Relaxed structures from a DFT study of Si on Ga's site next to interstitial H in GaAs (F-43m)

They can include metastable forms, forms that only their symmetry keeps from distorting, and reference structures, such as a clean host or a free molecule. Many lattices were held, and may come from another functional. Learned potentials proposed many of the starting structures, and made any amorphous part.

A supercell with the defect (32 As, 31 Ga, 1 H and 1 Si atoms), relaxed in r2SCAN:
65
Lattice="0 0 -11.3358 11.3362 0 0 0 -11.3362 0" pbc="T T T"
Ga 8.5 -8.499 -11.318
Ga 0.004 -5.694 -11.309
Ga 5.695 -0.004 -11.309
As 1.402 -9.901 -9.934
As 7.123 -9.933 -9.881
As 4.258 -7.085 -9.919
As 9.935 -7.123 -9.881
As 7.085 -4.265 -9.919
As 1.42 -4.248 -9.922
As 4.249 -1.42 -9.922
As 9.898 -1.403 -9.934
Ga 2.838 -11.301 -8.542
Ga 5.686 -8.499 -8.504
Ga 2.841 -5.665 -8.51
Ga 8.501 -5.688 -8.503
Ga 5.666 -2.843 -8.512
Ga 11.301 -2.836 -8.542
Ga 8.573 -11.313 -8.431
Ga 11.314 -8.574 -8.431
As 1.439 -1.439 -7.15
As 4.248 -9.907 -7.096
As 1.401 -7.07 -7.104
As 7.123 -7.124 -7.07
As 4.277 -4.276 -7.087
As 9.908 -4.247 -7.096
As 7.07 -1.403 -7.106
As 10.091 -10.092 -6.913
Ga 5.66 -11.33 -5.676
Ga 8.573 -8.574 -5.691
Ga 2.837 -8.461 -5.702
Ga 5.695 -5.695 -5.664
Ga 11.329 -5.66 -5.675
Ga 2.847 -2.846 -5.691
Ga 8.462 -2.836 -5.703
Si 0.337 -0.336 -5.332
H 1.214 -1.214 -4.455
As 7.07 -9.901 -4.266
As 9.899 -7.07 -4.266
As 1.403 -4.24 -4.264
As 4.24 -1.404 -4.264
As 1.439 -9.854 -4.229
As 4.249 -7.082 -4.247
As 7.082 -4.248 -4.248
As 9.854 -1.439 -4.229
Ga 2.847 -11.313 -2.822
Ga 8.462 -11.301 -2.831
Ga 5.666 -8.493 -2.827
Ga 11.302 -8.461 -2.831
Ga 2.82 -5.652 -2.848
Ga 8.493 -5.665 -2.826
Ga 5.654 -2.82 -2.848
Ga 11.313 -2.846 -2.821
As 4.277 -9.917 -1.392
As 9.908 -9.907 -1.421
As 1.421 -7.082 -1.419
As 7.084 -7.084 -1.408
As 9.918 -4.276 -1.392
As 4.241 -4.24 -1.427
As 1.404 -1.404 -1.428
As 7.083 -1.42 -1.419
Ga 11.328 -11.33 -0.009
Ga 2.841 -8.494 -0.003
Ga 5.657 -5.66 -0.01
Ga 2.82 -2.819 -0.014
Ga 8.492 -2.843 -0.002

A supercell with the defect (32 As, 31 Ga, 1 H and 1 Si atoms), relaxed in HSE06:
65
Lattice="0 0 -11.3358 11.3362 0 0 0 -11.3362 0" pbc="T T T"
Ga 8.5 -8.499 -11.319
Ga 0.003 -5.695 -11.309
Ga 5.695 -0.003 -11.309
As 1.4 -9.899 -9.933
As 7.123 -9.933 -9.881
As 4.255 -7.085 -9.92
As 9.933 -7.123 -9.881
As 7.084 -4.261 -9.92
As 1.419 -4.247 -9.921
As 4.248 -1.42 -9.921
As 9.898 -1.4 -9.933
Ga 2.836 -11.299 -8.542
Ga 5.684 -8.499 -8.505
Ga 2.839 -5.665 -8.509
Ga 8.5 -5.686 -8.504
Ga 5.666 -2.841 -8.51
Ga 11.299 -2.835 -8.542
Ga 8.576 -11.31 -8.428
Ga 11.31 -8.576 -8.428
As 4.248 -9.908 -7.096
As 1.399 -7.07 -7.105
As 7.123 -7.124 -7.072
As 4.274 -4.274 -7.086
As 9.908 -4.247 -7.096
As 1.436 -1.435 -7.147
As 7.071 -1.401 -7.106
As 10.1 -10.1 -6.904
Ga 5.661 -11.331 -5.674
Ga 8.576 -8.576 -5.695
Ga 2.836 -8.461 -5.705
Ga 5.695 -5.695 -5.665
Ga 11.33 -5.66 -5.673
Ga 2.843 -2.842 -5.689
Ga 8.462 -2.835 -5.705
Si 0.342 -0.342 -5.327
H 1.223 -1.226 -4.449
As 7.07 -9.899 -4.268
As 9.898 -7.071 -4.268
As 1.404 -4.238 -4.264
As 4.24 -1.404 -4.263
As 1.435 -9.856 -4.233
As 4.248 -7.082 -4.248
As 7.083 -4.248 -4.248
As 9.857 -1.434 -4.233
Ga 2.843 -11.315 -2.826
Ga 8.462 -11.299 -2.832
Ga 5.665 -8.495 -2.828
Ga 11.299 -8.461 -2.832
Ga 2.821 -5.653 -2.847
Ga 8.495 -5.665 -2.827
Ga 5.655 -2.821 -2.846
Ga 11.315 -2.841 -2.825
As 4.274 -9.918 -1.394
As 9.909 -9.908 -1.42
As 1.42 -7.082 -1.42
As 7.085 -7.085 -1.411
As 9.918 -4.274 -1.394
As 4.242 -4.241 -1.426
As 1.405 -1.404 -1.428
As 7.083 -1.42 -1.42
Ga 11.331 -11.331 -0.007
Ga 2.84 -8.496 -0.004
Ga 5.659 -5.662 -0.008
Ga 2.822 -2.821 -0.013
Ga 8.494 -2.842 -0.002

A supercell with the defect (32 As, 31 Ga, 1 H and 1 Si atoms), relaxed in PBEsol:
65
Lattice="0 0 -11.3358 11.3362 0 0 0 -11.3362 0" pbc="T T T"
Ga 8.5 -8.5 -11.318
Ga 0.007 -5.697 -11.308
Ga 5.699 -0.005 -11.305
As 1.398 -9.896 -9.937
As 7.126 -9.934 -9.877
As 4.256 -7.085 -9.919
As 9.936 -7.126 -9.879
As 7.084 -4.265 -9.919
As 1.42 -4.248 -9.922
As 4.248 -1.42 -9.922
As 9.894 -1.399 -9.936
Ga 2.836 -11.298 -8.547
Ga 5.685 -8.499 -8.504
Ga 2.841 -5.663 -8.509
Ga 8.502 -5.687 -8.503
Ga 5.664 -2.844 -8.512
Ga 11.298 -2.836 -8.547
Ga 8.579 -11.312 -8.424
Ga 11.312 -8.579 -8.425
As 1.439 -1.439 -7.157
As 4.246 -9.907 -7.097
As 1.398 -7.068 -7.107
As 7.126 -7.126 -7.07
As 4.275 -4.275 -7.084
As 9.907 -4.245 -7.097
As 7.067 -1.4 -7.109
As 10.111 -10.111 -6.893
Ga 5.659 -11.33 -5.676
Ga 8.579 -8.579 -5.692
Ga 2.836 -8.458 -5.705
Ga 5.698 -5.697 -5.663
Ga 11.328 -5.658 -5.675
Ga 2.842 -2.841 -5.69
Ga 8.457 -2.836 -5.705
Si 0.333 -0.333 -5.334
H 1.228 -1.228 -4.44
As 7.068 -9.897 -4.27
As 9.896 -7.068 -4.269
As 1.402 -4.236 -4.266
As 4.237 -1.403 -4.265
As 1.44 -9.849 -4.227
As 4.249 -7.082 -4.248
As 7.081 -4.248 -4.248
As 9.848 -1.44 -4.228
Ga 2.823 -5.649 -2.85
Ga 2.843 -11.315 -2.825
Ga 8.458 -11.298 -2.831
Ga 5.664 -8.494 -2.826
Ga 11.3 -8.456 -2.831
Ga 8.494 -5.663 -2.825
Ga 5.653 -2.82 -2.847
Ga 11.315 -2.842 -2.825
As 4.276 -9.92 -1.391
As 9.908 -9.906 -1.422
As 1.423 -7.078 -1.423
As 7.085 -7.086 -1.409
As 9.92 -4.275 -1.392
As 4.243 -4.241 -1.426
As 1.403 -1.403 -1.431
As 7.082 -1.42 -1.42
Ga 11.328 -11.329 -0.009
Ga 2.841 -8.493 -0.005
Ga 5.659 -5.663 -0.008
Ga 2.821 -2.82 -0.015
Ga 8.492 -2.844 -0.003

A supercell with the defect (32 As, 31 Ga, 1 H and 1 Si atoms), relaxed in RPBE:
65
Lattice="0 0 -11.3358 11.3362 0 0 0 -11.3362 0" pbc="T T T"
Ga 8.501 -8.499 -11.318
Ga 0.015 -5.702 -11.302
Ga 5.707 -0.009 -11.301
As 1.395 -9.893 -9.939
As 7.133 -9.934 -9.872
As 4.256 -7.086 -9.918
As 9.938 -7.13 -9.875
As 7.085 -4.265 -9.919
As 1.426 -4.241 -9.922
As 4.248 -1.42 -9.921
As 9.889 -1.398 -9.938
Ga 2.834 -11.293 -8.548
Ga 5.685 -8.5 -8.504
Ga 2.843 -5.66 -8.509
Ga 8.502 -5.688 -8.503
Ga 5.662 -2.846 -8.512
Ga 11.293 -2.834 -8.549
Ga 8.587 -11.307 -8.416
Ga 11.306 -8.588 -8.417
As 1.431 -1.432 -7.157
As 4.245 -9.907 -7.096
As 1.395 -7.066 -7.112
As 7.132 -7.133 -7.069
As 4.281 -4.28 -7.078
As 9.907 -4.247 -7.096
As 7.065 -1.397 -7.113
As 10.129 -10.129 -6.875
Ga 5.658 -11.331 -5.674
Ga 8.587 -8.588 -5.697
Ga 2.834 -8.454 -5.71
Ga 5.706 -5.703 -5.658
Ga 11.329 -5.659 -5.673
Ga 2.84 -2.841 -5.697
Ga 8.456 -2.833 -5.711
Si 0.34 -0.339 -5.329
H 1.225 -1.225 -4.442
As 7.065 -9.892 -4.272
As 9.89 -7.066 -4.271
As 1.401 -4.234 -4.267
As 4.234 -1.402 -4.266
As 1.432 -9.847 -4.236
As 4.245 -7.081 -4.246
As 7.083 -4.242 -4.245
As 9.848 -1.431 -4.237
Ga 2.82 -5.646 -2.851
Ga 2.841 -11.307 -2.826
Ga 8.456 -11.293 -2.835
Ga 5.66 -8.494 -2.824
Ga 11.293 -8.456 -2.834
Ga 8.492 -5.66 -2.823
Ga 5.646 -2.818 -2.85
Ga 11.306 -2.841 -2.827
As 4.281 -9.926 -1.387
As 9.907 -9.908 -1.421
As 1.425 -7.082 -1.426
As 7.084 -7.086 -1.409
As 9.926 -4.281 -1.387
As 4.242 -4.241 -1.425
As 1.401 -1.402 -1.433
As 7.082 -1.424 -1.426
Ga 11.328 -11.332 -0.009
Ga 2.843 -8.495 -0.008
Ga 5.658 -5.663 -0.008
Ga 2.822 -2.814 -0.02
Ga 8.491 -2.846 -0.007
